Relaxed crystal structures

K2Co(SeO4)2·2H2O (P-1), relaxed in r2SCAN+U:
{"group": "P-1", "cell": {"a": 5.56, "b": 6.561, "c": 7.461, "alpha": 111.35, "beta": 96.8, "gamma": 105.17}, "sites": [["K", "2i", 0.2728, 0.6794, 0.2638], ["Co", "1a", 0, 0, 0], ["H", "2i", 0.1388, 0.9853, 0.6896], ["H", "2i", 0.1486, 0.1503, 0.3883], ["Se", "2i", 0.3674, 0.6958, 0.7748], ["O", "2i", 0.0287, 0.0044, 0.287], ["O", "2i", 0.1552, 0.7293, 0.9139], ["O", "2i", 0.2658, 0.4266, 0.6124], ["O", "2i", 0.357, 0.2577, 0.0788], ["O", "2i", 0.4013, 0.8785, 0.6685]]}

K2Co(SeO3)2 (C2/m), relaxed in r2SCAN+U:
{"group": "C2/m", "cell": {"a": 9.736, "b": 5.659, "c": 6.88, "beta": 99.07}, "sites": [["K", "4i", 0.3213, 0, 0.8044], ["Co", "2a", 0, 0, 0], ["Se", "4i", 0.3572, 0, 0.283], ["O", "4i", 0.1815, 0, 0.219], ["O", "8j", 0.0895, 0.266, 0.8396]]}

K2CoO3 (C2/m), relaxed in r2SCAN+U:
{"group": "C2/m", "cell": {"a": 11.537, "b": 5.703, "c": 6.443, "beta": 92.12}, "sites": [["K", "4i", 0.1346, 0, 0.3233], ["K", "4i", 0.4257, 0, 0.2564], ["Co", "4i", 0.2326, 0, 0.8273], ["O", "4e", 0.25, 0.25, 0], ["O", "4i", 0.0917, 0, 0.722], ["O", "4i", 0.3406, 0, 0.6421]]}

K2Co2O5 (C2/m), relaxed in r2SCAN+U:
{"group": "C2/m", "cell": {"a": 11.433, "b": 8.3, "c": 6.23, "beta": 92.1}, "sites": [["K", "4i", 0.4121, 0, 0.2691], ["K", "4i", 0.1675, 0, 0.6565], ["Co", "8j", 0.1258, 0.2106, 0.1607], ["O", "8j", 0.1323, 0.3154, 0.3953], ["O", "4i", 0.1164, 0, 0.2227], ["O", "4g", 0, 0.2723, 0], ["O", "4e", 0.25, 0.25, 0]]}
